Relaxed structures from a DFT study of an adlayer of chd on Ir(211)

They can include metastable forms and reference structures, such as a clean host or a free molecule. Learned potentials proposed many of the starting structures, and made any amorphous part.

A slab (C18H24Ir120), relaxed in rev-vdW-DF2 with the first 60 atoms held:
162
Lattice="13.643 0 0 -2.7286 13.3674 0 0 0 27.5" pbc="T T F"
Ir 6.822 0 6
Ir -0.273 1.337 6
Ir 6.276 2.674 6
Ir -0.819 4.01 6
Ir 5.73 5.347 6
Ir -1.364 6.684 6
Ir 5.184 8.02 6
Ir -1.91 9.357 6
Ir 4.639 10.694 6
Ir -2.456 12.031 6
Ir 2.183 0.446 6.788
Ir 8.732 1.782 6.788
Ir 1.637 3.119 6.788
Ir 8.186 4.456 6.788
Ir 1.091 5.792 6.788
Ir 7.64 7.129 6.788
Ir 0.546 8.466 6.788
Ir 7.094 9.803 6.788
Ir 0 11.139 6.788
Ir 6.549 12.476 6.788
Ir 11.187 0.891 7.575
Ir 4.093 2.228 7.575
Ir 10.642 3.565 7.575
Ir 3.547 4.901 7.575
Ir 10.096 6.238 7.575
Ir 3.002 7.575 7.575
Ir 9.55 8.912 7.575
Ir 2.456 10.248 7.575
Ir 9.004 11.585 7.575
Ir 1.91 12.922 7.575
Ir 0 0 8.363
Ir 6.549 1.337 8.363
Ir -0.546 2.674 8.363
Ir 6.003 4.01 8.363
Ir -1.091 5.347 8.363
Ir 5.457 6.684 8.363
Ir -1.637 8.02 8.363
Ir 4.912 9.357 8.363
Ir -2.183 10.694 8.363
Ir 4.366 12.031 8.363
Ir 9.004 0.446 9.151
Ir 1.91 1.782 9.151
Ir 8.459 3.119 9.151
Ir 1.364 4.456 9.151
Ir 7.913 5.792 9.151
Ir 0.819 7.129 9.151
Ir 7.367 8.466 9.151
Ir 0.273 9.803 9.151
Ir 6.822 11.139 9.151
Ir -0.273 12.476 9.151
Ir 4.366 0.891 9.938
Ir 10.914 2.228 9.938
Ir 3.82 3.565 9.938
Ir 10.369 4.901 9.938
Ir 3.274 6.238 9.938
Ir 9.823 7.575 9.938
Ir 2.729 8.912 9.938
Ir 9.277 10.248 9.938
Ir 2.183 11.585 9.938
Ir 8.732 12.922 9.938
Ir 6.794 -0.001 10.719
Ir 13.34 1.331 10.718
Ir 6.248 2.667 10.716
Ir 12.796 4.006 10.714
Ir 5.704 5.345 10.715
Ir 12.25 6.678 10.715
Ir 5.158 8.014 10.719
Ir 11.703 9.353 10.723
Ir 4.614 10.689 10.723
Ir 11.155 12.024 10.718
Ir 2.155 0.436 11.455
Ir 8.705 1.776 11.456
Ir 1.604 3.111 11.455
Ir 8.152 4.448 11.452
Ir 1.057 5.788 11.452
Ir 7.613 7.13 11.457
Ir 0.517 8.462 11.459
Ir 7.074 9.804 11.462
Ir -0.025 11.132 11.459
Ir 6.531 12.47 11.462
Ir 11.195 0.878 12.296
Ir 4.1 2.217 12.257
Ir 10.645 3.554 12.28
Ir 3.551 4.915 12.257
Ir 10.09 6.251 12.283
Ir 2.996 7.604 12.286
Ir 9.554 8.922 12.31
Ir 2.467 10.252 12.306
Ir 9.005 11.581 12.35
Ir 1.923 12.89 12.295
Ir 0.012 0.003 13.117
Ir 6.543 1.338 13.147
Ir -0.537 2.672 13.102
Ir 5.985 4.01 13.133
Ir -1.09 5.345 13.136
Ir 5.446 6.686 13.142
Ir 12.005 8.014 13.12
Ir 4.909 9.36 13.128
Ir -2.177 10.706 13.109
Ir 4.378 12.04 13.113
Ir 8.971 0.461 13.769
Ir 1.893 1.78 13.781
Ir 8.407 3.121 13.773
Ir 1.342 4.447 13.776
Ir 7.863 5.779 13.769
Ir 0.788 7.108 13.778
Ir 7.312 8.458 13.767
Ir 0.224 9.795 13.763
Ir 6.79 11.129 13.792
Ir -0.292 12.483 13.784
Ir 4.261 0.9 14.503
Ir 3.716 3.544 14.496
Ir 10.246 4.885 14.477
Ir 3.176 6.185 14.494
Ir 10.873 2.277 14.563
Ir 9.735 7.511 14.58
Ir 2.64 8.855 14.589
Ir 9.241 10.22 14.598
Ir 2.124 11.59 14.591
Ir 8.65 12.93 14.592
H -1.509 9.837 15.787
H 4.973 11.37 15.898
H 8.816 0.254 16.225
H 12.944 2.395 16.338
C 11.995 1.854 16.38
C 12.053 0.393 16.487
C 10.353 7.382 16.642
H -1.166 7.691 16.623
C 9.066 8.011 16.597
H 5.347 9.196 16.602
C 1.936 9.392 16.594
C 8.971 9.477 16.639
C 10.165 10.266 16.566
C 1.791 10.856 16.627
C 2.954 11.689 16.596
C 10.779 2.54 16.709
C 3.237 8.796 16.656
C 11.55 9.659 16.712
C 8.117 13.014 16.705
H 10.305 13.319 16.691
H 8.167 7.438 16.84
H 1.054 8.795 16.837
C 4.352 11.125 16.78
H 10.095 11.289 16.94
H 2.826 12.718 16.945
H 10.884 3.599 16.975
H 10.363 6.335 16.967
H 3.275 7.754 16.991
H 8.046 9.905 17.037
H 0.838 11.262 16.977
C 9.539 0.337 17.067
C 11.578 8.161 17.056
C 4.438 9.614 17.067
H 8.23 12.015 17.131
H 8.725 2.332 17.327
C 9.688 1.813 17.454
H -1.562 10.222 17.501
H 4.814 11.667 17.622
H 6.345 13.158 17.904
H 11.661 8.041 18.155
H 4.548 9.46 18.158
H 9.942 1.879 18.531

A slab (C18H24Ir120), relaxed in rev-vdW-DF2 with the first 60 atoms held:
162
Lattice="13.643 0 0 -2.7286 13.3674 0 0 0 27.5" pbc="T T F"
Ir 6.822 0 6
Ir -0.273 1.337 6
Ir 6.276 2.674 6
Ir -0.819 4.01 6
Ir 5.73 5.347 6
Ir -1.364 6.684 6
Ir 5.184 8.02 6
Ir -1.91 9.357 6
Ir 4.639 10.694 6
Ir -2.456 12.031 6
Ir 2.183 0.446 6.788
Ir 8.732 1.782 6.788
Ir 1.637 3.119 6.788
Ir 8.186 4.456 6.788
Ir 1.091 5.792 6.788
Ir 7.64 7.129 6.788
Ir 0.546 8.466 6.788
Ir 7.094 9.803 6.788
Ir 0 11.139 6.788
Ir 6.549 12.476 6.788
Ir 11.187 0.891 7.575
Ir 4.093 2.228 7.575
Ir 10.642 3.565 7.575
Ir 3.547 4.901 7.575
Ir 10.096 6.238 7.575
Ir 3.002 7.575 7.575
Ir 9.55 8.912 7.575
Ir 2.456 10.248 7.575
Ir 9.004 11.585 7.575
Ir 1.91 12.922 7.575
Ir 0 0 8.363
Ir 6.549 1.337 8.363
Ir -0.546 2.674 8.363
Ir 6.003 4.01 8.363
Ir -1.091 5.347 8.363
Ir 5.457 6.684 8.363
Ir -1.637 8.02 8.363
Ir 4.912 9.357 8.363
Ir -2.183 10.694 8.363
Ir 4.366 12.031 8.363
Ir 9.004 0.446 9.151
Ir 1.91 1.782 9.151
Ir 8.459 3.119 9.151
Ir 1.364 4.456 9.151
Ir 7.913 5.792 9.151
Ir 0.819 7.129 9.151
Ir 7.367 8.466 9.151
Ir 0.273 9.803 9.151
Ir 6.822 11.139 9.151
Ir -0.273 12.476 9.151
Ir 4.366 0.891 9.938
Ir 10.914 2.228 9.938
Ir 3.82 3.565 9.938
Ir 10.369 4.901 9.938
Ir 3.274 6.238 9.938
Ir 9.823 7.575 9.938
Ir 2.729 8.912 9.938
Ir 9.277 10.248 9.938
Ir 2.183 11.585 9.938
Ir 8.732 12.922 9.938
Ir 13.345 1.334 10.72
Ir 6.245 2.665 10.72
Ir 12.798 4.003 10.715
Ir 5.702 5.346 10.717
Ir 12.252 6.679 10.713
Ir 5.156 8.013 10.718
Ir 11.707 9.354 10.721
Ir 4.61 10.688 10.722
Ir 11.161 12.029 10.719
Ir 4.06 13.363 10.718
Ir 2.161 0.438 11.462
Ir 8.7 1.777 11.455
Ir 1.611 3.11 11.457
Ir 8.153 4.452 11.455
Ir 1.061 5.785 11.452
Ir 7.609 7.126 11.459
Ir 0.521 8.466 11.455
Ir 7.067 9.796 11.459
Ir -0.021 11.14 11.46
Ir 6.52 12.469 11.453
Ir 11.198 0.88 12.259
Ir 4.099 2.217 12.298
Ir 10.643 3.58 12.257
Ir 3.553 4.887 12.282
Ir 10.092 6.27 12.291
Ir 2.996 7.587 12.281
Ir 9.555 8.916 12.308
Ir 2.463 10.258 12.307
Ir 9.015 11.56 12.289
Ir 1.914 12.916 12.349
Ir 0.004 0.001 13.143
Ir 6.56 1.34 13.121
Ir 13.083 2.675 13.144
Ir 6.011 4.008 13.108
Ir 12.538 5.351 13.134
Ir 5.459 6.678 13.144
Ir 12.003 8.02 13.11
Ir 4.911 9.359 13.121
Ir -2.183 10.699 13.121
Ir 4.375 12.04 13.103
Ir 8.989 0.45 13.778
Ir 1.866 1.79 13.766
Ir 8.441 3.113 13.781
Ir 1.31 4.46 13.772
Ir 7.888 5.782 13.782
Ir 0.776 7.115 13.77
Ir 7.312 8.457 13.767
Ir 0.226 9.793 13.763
Ir 6.799 11.146 13.782
Ir -0.307 12.459 13.788
Ir 10.815 2.211 14.498
Ir 10.271 4.855 14.499
Ir 3.156 6.22 14.478
Ir 8.625 12.934 14.499
Ir 4.276 0.891 14.587
Ir 3.754 3.601 14.567
Ir 9.757 7.54 14.588
Ir 2.648 8.848 14.579
Ir 9.202 10.263 14.589
Ir 2.147 11.553 14.598
H 5.043 11.222 15.79
H -1.238 8.537 15.957
H 1.646 1.464 16.089
C 4.766 3.168 16.441
H -1.643 10.771 16.378
C 4.86 1.708 16.522
H 5.699 3.738 16.468
C 10.544 7.679 16.601
C 9.175 8.097 16.63
C 3.296 8.726 16.633
H 5.414 9.072 16.582
C 2 9.336 16.602
C 8.838 9.528 16.617
C 9.882 10.508 16.623
C 1.884 10.801 16.641
C 3.066 11.608 16.568
C 3.668 0.921 16.676
C 3.51 3.806 16.711
C 4.46 11.023 16.71
H 5.843 1.288 16.757
C 11.693 8.649 16.794
H 10.748 6.661 16.948
H 1.114 8.751 16.86
H 7.825 9.809 16.915
H 2.98 12.629 16.943
C 2.32 1.557 16.974
H 3.56 4.862 16.999
H 8.401 7.4 16.962
H 3.326 7.679 16.955
C 4.515 9.522 17.036
C 11.31 10.136 16.96
H 0.952 11.215 17.038
H 9.603 11.513 16.957
H 1.067 13.289 17.094
H 1.43 3.523 17.206
C 2.4 3.033 17.383
H 4.982 11.587 17.503
H -1.397 8.321 17.694
H 1.814 0.978 17.765
H 11.45 10.424 18.02
H 4.618 9.39 18.131
H 2.591 3.095 18.473

A slab (C18H24Ir120), relaxed in rev-vdW-DF2 with the first 60 atoms held:
162
Lattice="13.643 0 0 -2.7286 13.3674 0 0 0 27.5" pbc="T T F"
Ir 6.822 0 6
Ir -0.273 1.337 6
Ir 6.276 2.674 6
Ir -0.819 4.01 6
Ir 5.73 5.347 6
Ir -1.364 6.684 6
Ir 5.184 8.02 6
Ir -1.91 9.357 6
Ir 4.639 10.694 6
Ir -2.456 12.031 6
Ir 2.183 0.446 6.788
Ir 8.732 1.782 6.788
Ir 1.637 3.119 6.788
Ir 8.186 4.456 6.788
Ir 1.091 5.792 6.788
Ir 7.64 7.129 6.788
Ir 0.546 8.466 6.788
Ir 7.094 9.803 6.788
Ir 0 11.139 6.788
Ir 6.549 12.476 6.788
Ir 11.187 0.891 7.575
Ir 4.093 2.228 7.575
Ir 10.642 3.565 7.575
Ir 3.547 4.901 7.575
Ir 10.096 6.238 7.575
Ir 3.002 7.575 7.575
Ir 9.55 8.912 7.575
Ir 2.456 10.248 7.575
Ir 9.004 11.585 7.575
Ir 1.91 12.922 7.575
Ir 0 0 8.363
Ir 6.549 1.337 8.363
Ir -0.546 2.674 8.363
Ir 6.003 4.01 8.363
Ir -1.091 5.347 8.363
Ir 5.457 6.684 8.363
Ir -1.637 8.02 8.363
Ir 4.912 9.357 8.363
Ir -2.183 10.694 8.363
Ir 4.366 12.031 8.363
Ir 9.004 0.446 9.151
Ir 1.91 1.782 9.151
Ir 8.459 3.119 9.151
Ir 1.364 4.456 9.151
Ir 7.913 5.792 9.151
Ir 0.819 7.129 9.151
Ir 7.367 8.466 9.151
Ir 0.273 9.803 9.151
Ir 6.822 11.139 9.151
Ir -0.273 12.476 9.151
Ir 4.366 0.891 9.938
Ir 10.914 2.228 9.938
Ir 3.82 3.565 9.938
Ir 10.369 4.901 9.938
Ir 3.274 6.238 9.938
Ir 9.823 7.575 9.938
Ir 2.729 8.912 9.938
Ir 9.277 10.248 9.938
Ir 2.183 11.585 9.938
Ir 8.732 12.922 9.938
Ir 6.794 -0.001 10.716
Ir 13.341 1.329 10.716
Ir 6.25 2.671 10.719
Ir 12.796 4.009 10.723
Ir 5.706 5.34 10.72
Ir 12.248 6.679 10.721
Ir 5.16 8.016 10.72
Ir 11.702 9.349 10.72
Ir 4.609 10.689 10.715
Ir 11.158 12.029 10.716
Ir 2.146 0.441 11.453
Ir 8.702 1.782 11.455
Ir 1.604 3.118 11.457
Ir 8.164 4.455 11.46
Ir 1.067 5.79 11.461
Ir 7.625 7.122 11.463
Ir 0.52 8.461 11.458
Ir 7.071 9.796 11.456
Ir -0.033 11.13 11.457
Ir 6.515 12.468 11.451
Ir 11.182 0.904 12.28
Ir 4.091 2.247 12.258
Ir 10.65 3.576 12.308
Ir 3.547 4.93 12.297
Ir 3.008 7.571 12.295
Ir 9.557 8.898 12.299
Ir 2.462 10.225 12.287
Ir 9.01 11.57 12.284
Ir 1.916 12.907 12.259
Ir 10.1 6.23 12.351
Ir 13.641 0.002 13.138
Ir 6.529 1.335 13.141
Ir 13.096 2.671 13.115
Ir 5.992 4.017 13.147
Ir -1.074 5.361 13.116
Ir 5.473 6.69 13.12
Ir -1.624 8.028 13.128
Ir 4.917 9.359 13.112
Ir -2.178 10.696 13.104
Ir 4.352 12.028 13.134
Ir 8.952 0.426 13.766
Ir 1.883 1.774 13.781
Ir 8.397 3.109 13.76
Ir 1.344 4.44 13.783
Ir 7.878 5.776 13.789
Ir 0.794 7.144 13.773
Ir 7.336 8.475 13.769
Ir 0.241 9.811 13.786
Ir 6.773 11.141 13.773
Ir -0.304 12.483 13.776
Ir 4.261 0.875 14.497
Ir 3.723 3.508 14.503
Ir 2.064 11.608 14.496
Ir 8.61 12.905 14.477
Ir 10.812 2.157 14.574
Ir 10.333 4.863 14.597
Ir 3.216 6.214 14.583
Ir 9.743 7.573 14.59
Ir 2.693 8.95 14.581
Ir 9.221 10.286 14.572
H -0.431 4.386 15.82
H 7.153 8.161 16.138
H 0.685 6.777 16.258
C 3.827 8.454 16.39
H 4.765 9.015 16.35
C 10.276 9.847 16.423
H 11.212 10.414 16.427
C 3.918 6.993 16.485
C 10.366 8.387 16.51
C 11.37 1.98 16.648
C 10.099 2.639 16.578
C 10.032 4.106 16.63
C 11.242 4.871 16.576
H -0.139 2.247 16.691
C 12.61 4.228 16.736
C 2.731 6.218 16.712
H 4.904 6.553 16.663
C 9.174 7.606 16.69
H 11.351 7.961 16.732
C 2.604 9.119 16.734
C 9.03 10.493 16.719
H 9.182 2.085 16.793
H 11.349 0.931 16.965
H 9.109 4.546 17.017
H 11.191 5.894 16.952
C 7.835 8.251 17.016
H 2.692 10.173 17.022
H 9.094 11.55 17.006
C 12.599 2.733 17.091
H 2.877 5.206 17.099
H 9.305 6.608 17.111
C 1.413 6.878 17.091
H 6.964 10.226 17.27
H 0.558 8.858 17.357
C 7.935 9.726 17.421
H -0.501 4.774 17.531
C 1.533 8.359 17.477
H 7.345 7.676 17.82
H 0.972 6.322 17.936
H 12.647 2.621 18.193
H 8.153 9.787 18.506
H 1.79 8.429 18.553

A slab (C18H24Ir120), relaxed in rev-vdW-DF2 with the first 60 atoms held:
162
Lattice="13.643 0 0 -2.7286 13.3674 0 0 0 27.5" pbc="T T F"
Ir 6.822 0 6
Ir -0.273 1.337 6
Ir 6.276 2.674 6
Ir -0.819 4.01 6
Ir 5.73 5.347 6
Ir -1.364 6.684 6
Ir 5.184 8.02 6
Ir -1.91 9.357 6
Ir 4.639 10.694 6
Ir -2.456 12.031 6
Ir 2.183 0.446 6.788
Ir 8.732 1.782 6.788
Ir 1.637 3.119 6.788
Ir 8.186 4.456 6.788
Ir 1.091 5.792 6.788
Ir 7.64 7.129 6.788
Ir 0.546 8.466 6.788
Ir 7.094 9.803 6.788
Ir 0 11.139 6.788
Ir 6.549 12.476 6.788
Ir 11.187 0.891 7.575
Ir 4.093 2.228 7.575
Ir 10.642 3.565 7.575
Ir 3.547 4.901 7.575
Ir 10.096 6.238 7.575
Ir 3.002 7.575 7.575
Ir 9.55 8.912 7.575
Ir 2.456 10.248 7.575
Ir 9.004 11.585 7.575
Ir 1.91 12.922 7.575
Ir 0 0 8.363
Ir 6.549 1.337 8.363
Ir -0.546 2.674 8.363
Ir 6.003 4.01 8.363
Ir -1.091 5.347 8.363
Ir 5.457 6.684 8.363
Ir -1.637 8.02 8.363
Ir 4.912 9.357 8.363
Ir -2.183 10.694 8.363
Ir 4.366 12.031 8.363
Ir 9.004 0.446 9.151
Ir 1.91 1.782 9.151
Ir 8.459 3.119 9.151
Ir 1.364 4.456 9.151
Ir 7.913 5.792 9.151
Ir 0.819 7.129 9.151
Ir 7.367 8.466 9.151
Ir 0.273 9.803 9.151
Ir 6.822 11.139 9.151
Ir -0.273 12.476 9.151
Ir 4.366 0.891 9.938
Ir 10.914 2.228 9.938
Ir 3.82 3.565 9.938
Ir 10.369 4.901 9.938
Ir 3.274 6.238 9.938
Ir 9.823 7.575 9.938
Ir 2.729 8.912 9.938
Ir 9.277 10.248 9.938
Ir 2.183 11.585 9.938
Ir 8.732 12.922 9.938
Ir 13.342 1.328 10.717
Ir 6.247 2.672 10.717
Ir 12.795 4.007 10.722
Ir 5.705 5.344 10.718
Ir 12.247 6.676 10.718
Ir 5.16 8.017 10.719
Ir 11.703 9.352 10.72
Ir 4.611 10.684 10.715
Ir 11.159 12.029 10.719
Ir 4.066 13.364 10.718
Ir 2.153 0.439 11.459
Ir 8.706 1.783 11.454
Ir 1.607 3.11 11.455
Ir 8.162 4.455 11.46
Ir 1.061 5.787 11.454
Ir 7.617 7.121 11.462
Ir 0.515 8.462 11.454
Ir 7.07 9.796 11.457
Ir -0.029 11.136 11.459
Ir 6.52 12.469 11.452
Ir 11.184 0.904 12.282
Ir 4.098 2.201 12.291
Ir 10.65 3.574 12.309
Ir 3.557 4.892 12.258
Ir 10.099 6.234 12.348
Ir 3.007 7.588 12.259
Ir 9.555 8.898 12.298
Ir 2.45 10.279 12.287
Ir 9.008 11.571 12.283
Ir 1.918 12.925 12.307
Ir 0.001 0.004 13.145
Ir 6.545 1.341 13.105
Ir -0.542 2.673 13.115
Ir 5.995 4.012 13.144
Ir -1.083 5.355 13.105
Ir 5.453 6.686 13.142
Ir -1.626 8.022 13.12
Ir 4.903 9.364 13.145
Ir -2.176 10.689 13.113
Ir 4.36 12.034 13.116
Ir 8.967 0.433 13.77
Ir 1.882 1.786 13.786
Ir 8.407 3.111 13.762
Ir 1.349 4.456 13.781
Ir 7.871 5.775 13.786
Ir 0.804 7.123 13.778
Ir 7.322 8.476 13.766
Ir 0.251 9.787 13.781
Ir 6.772 11.144 13.774
Ir -0.325 12.469 13.765
Ir 3.714 3.573 14.502
Ir 3.175 6.218 14.498
Ir 2.636 8.862 14.497
Ir 8.617 12.906 14.48
Ir 4.302 0.904 14.587
Ir 10.835 2.166 14.578
Ir 10.325 4.871 14.595
Ir 9.728 7.574 14.587
Ir 9.215 10.287 14.568
Ir 2.107 11.539 14.589
H -0.44 4.547 15.797
H 7.15 0.786 15.865
H 7.095 8.177 16.084
C 10.229 9.844 16.439
C 10.311 8.384 16.523
H 11.167 10.406 16.462
C 3.993 0.188 16.63
C 5.135 1.05 16.587
C 11.473 2.049 16.637
H -0.049 2.41 16.617
C 10.173 2.649 16.596
C 10.048 4.113 16.636
C 11.225 4.928 16.574
C 2.757 11.534 16.645
H 4.859 11.988 16.56
C 1.44 12.095 16.603
C 12.622 4.351 16.717
C 9.11 7.608 16.674
C 8.98 10.495 16.712
C 6.55 0.525 16.757
H 9.288 2.06 16.846
H 11.289 7.955 16.763
H 4.984 2.077 16.931
H 0.575 11.482 16.866
H 3.032 0.575 16.981
H 11.507 1 16.958
H 9.108 4.52 17.021
H 11.129 5.946 16.952
C 7.768 8.258 16.972
H 2.828 10.494 16.984
H 9.042 11.551 17
C 3.945 12.382 17.037
C 12.682 2.852 17.051
H 9.226 6.607 17.091
H 6.9 10.232 17.216
C 7.866 9.731 17.387
H -0.499 4.921 17.505
H 7.012 1.082 17.592
H 7.254 7.681 17.758
H 12.768 2.727 18.148
H 4.074 12.228 18.127
H 8.061 9.786 18.477

A slab (C24H32Ir120), relaxed in rev-vdW-DF2 with the first 60 atoms held:
176
Lattice="13.643 0 0 -2.7286 13.3674 0 0 0 27.5" pbc="T T F"
Ir 6.822 0 6
Ir -0.273 1.337 6
Ir 6.276 2.674 6
Ir -0.819 4.01 6
Ir 5.73 5.347 6
Ir -1.364 6.684 6
Ir 5.184 8.02 6
Ir -1.91 9.357 6
Ir 4.639 10.694 6
Ir -2.456 12.031 6
Ir 2.183 0.446 6.788
Ir 8.732 1.782 6.788
Ir 1.637 3.119 6.788
Ir 8.186 4.456 6.788
Ir 1.091 5.792 6.788
Ir 7.64 7.129 6.788
Ir 0.546 8.466 6.788
Ir 7.094 9.803 6.788
Ir 0 11.139 6.788
Ir 6.549 12.476 6.788
Ir 11.187 0.891 7.575
Ir 4.093 2.228 7.575
Ir 10.642 3.565 7.575
Ir 3.547 4.901 7.575
Ir 10.096 6.238 7.575
Ir 3.002 7.575 7.575
Ir 9.55 8.912 7.575
Ir 2.456 10.248 7.575
Ir 9.004 11.585 7.575
Ir 1.91 12.922 7.575
Ir 0 0 8.363
Ir 6.549 1.337 8.363
Ir -0.546 2.674 8.363
Ir 6.003 4.01 8.363
Ir -1.091 5.347 8.363
Ir 5.457 6.684 8.363
Ir -1.637 8.02 8.363
Ir 4.912 9.357 8.363
Ir -2.183 10.694 8.363
Ir 4.366 12.031 8.363
Ir 9.004 0.446 9.151
Ir 1.91 1.782 9.151
Ir 8.459 3.119 9.151
Ir 1.364 4.456 9.151
Ir 7.913 5.792 9.151
Ir 0.819 7.129 9.151
Ir 7.367 8.466 9.151
Ir 0.273 9.803 9.151
Ir 6.822 11.139 9.151
Ir -0.273 12.476 9.151
Ir 4.366 0.891 9.938
Ir 10.914 2.228 9.938
Ir 3.82 3.565 9.938
Ir 10.369 4.901 9.938
Ir 3.274 6.238 9.938
Ir 9.823 7.575 9.938
Ir 2.729 8.912 9.938
Ir 9.277 10.248 9.938
Ir 2.183 11.585 9.938
Ir 8.732 12.922 9.938
Ir 13.342 1.331 10.719
Ir 6.245 2.664 10.716
Ir 12.795 4.006 10.711
Ir 5.702 5.348 10.712
Ir 12.25 6.679 10.711
Ir 5.157 8.014 10.716
Ir 11.704 9.353 10.721
Ir 4.612 10.691 10.722
Ir 11.157 12.026 10.717
Ir 4.063 13.363 10.718
Ir 2.165 0.438 11.462
Ir 8.709 1.777 11.457
Ir 1.613 3.112 11.456
Ir 8.154 4.449 11.453
Ir 1.059 5.785 11.451
Ir 7.611 7.13 11.456
Ir 0.518 8.465 11.456
Ir 7.073 9.803 11.462
Ir -0.019 11.139 11.46
Ir 6.531 12.47 11.462
Ir 11.196 0.879 12.296
Ir 4.098 2.216 12.296
Ir 10.646 3.554 12.279
Ir 3.554 4.887 12.281
Ir 10.091 6.252 12.281
Ir 2.996 7.588 12.279
Ir 9.554 8.925 12.308
Ir 2.466 10.26 12.305
Ir 9.008 11.584 12.349
Ir 1.918 12.913 12.349
Ir 0.018 0.006 13.121
Ir 6.559 1.343 13.123
Ir -0.538 2.675 13.105
Ir 6.004 4.01 13.1
Ir 12.545 5.348 13.13
Ir 5.453 6.683 13.14
Ir 12 8.018 13.115
Ir 4.91 9.358 13.12
Ir -2.177 10.705 13.105
Ir 4.384 12.044 13.11
Ir 8.977 0.46 13.769
Ir 1.878 1.791 13.767
Ir 8.417 3.123 13.776
Ir 1.317 4.46 13.773
Ir 7.869 5.781 13.77
Ir 0.773 7.111 13.771
Ir 7.313 8.458 13.766
Ir 0.224 9.794 13.763
Ir 6.792 11.129 13.792
Ir -0.3 12.464 13.788
Ir 10.253 4.89 14.478
Ir 3.158 6.221 14.477
Ir 4.288 0.89 14.588
Ir 10.874 2.276 14.566
Ir 3.763 3.602 14.57
Ir 9.739 7.514 14.58
Ir 2.638 8.843 14.577
Ir 9.245 10.222 14.597
Ir 2.155 11.55 14.598
Ir 8.655 12.93 14.594
H -1.505 9.826 15.778
H 5.055 11.119 15.81
H 1.692 1.466 16.135
H 8.809 0.23 16.213
C 11.979 1.85 16.389
H 12.925 2.399 16.358
C 4.813 3.165 16.422
H 5.747 3.735 16.429
C 12.045 0.39 16.493
C 4.907 1.705 16.508
C 10.355 7.385 16.64
H -1.163 7.689 16.636
C 9.069 8.016 16.593
C 3.232 8.681 16.639
H 5.361 8.968 16.625
C 1.955 9.329 16.588
C 8.977 9.482 16.637
C 10.173 10.27 16.562
C 1.875 10.796 16.634
C 3.079 11.571 16.567
C 3.717 0.92 16.686
H 5.893 1.282 16.732
C 10.757 2.53 16.709
C 3.563 3.807 16.715
C 11.557 9.659 16.706
C 4.453 10.942 16.724
C 8.11 13.003 16.702
H 10.296 13.316 16.706
H 8.169 7.446 16.836
H 1.049 8.766 16.825
H 10.106 11.292 16.936
H 3.022 12.594 16.944
C 2.375 1.56 17.011
H 10.854 3.588 16.979
H 3.622 4.863 17.002
H 10.364 6.338 16.966
H 3.225 7.632 16.96
H 8.054 9.912 17.038
H 0.952 11.231 17.031
C 9.526 0.318 17.06
C 11.579 8.163 17.06
C 4.464 9.442 17.061
H 8.226 12.005 17.128
H 1.122 13.29 17.107
H 8.701 2.311 17.313
H 1.496 3.533 17.259
C 9.666 1.795 17.448
C 2.468 3.036 17.415
H -1.549 10.224 17.49
H 4.977 11.486 17.527
H 1.888 0.984 17.817
H 6.331 13.137 17.896
H 11.654 8.049 18.161
H 4.546 9.316 18.159
H 9.912 1.863 18.527
H 2.682 3.1 18.501
